Relaxed crystal structures

Y3Fe5O12 (Ia-3d), relaxed in r2SCAN:
{"group": "Ia-3d", "cell": {"a": 12.353}, "sites": [["Y", "24c", 0.125, 0, 0.25], ["Fe", "16a", 0, 0, 0], ["Fe", "24d", 0.375, 0, 0.25], ["O", "96h", 0.0273, 0.0566, 0.6505]]}

Yb3Fe5O12 (Ia-3d), relaxed in r2SCAN:
{"group": "Ia-3d", "cell": {"a": 12.256}, "sites": [["Yb", "24c", 0.125, 0, 0.25], ["Fe", "16a", 0, 0, 0], ["Fe", "24d", 0.375, 0, 0.25], ["O", "96h", 0.0271, 0.0583, 0.6509]]}

ErFeO3 (Pnma), relaxed in r2SCAN:
{"group": "Pnma", "cell": {"a": 5.575, "b": 7.557, "c": 5.213}, "sites": [["Er", "4c", 0.0732, 0.25, 0.4786], ["Fe", "4a", 0, 0, 0], ["O", "4c", 0.457, 0.25, 0.6182], ["O", "8d", 0.1936, 0.5603, 0.6905]]}
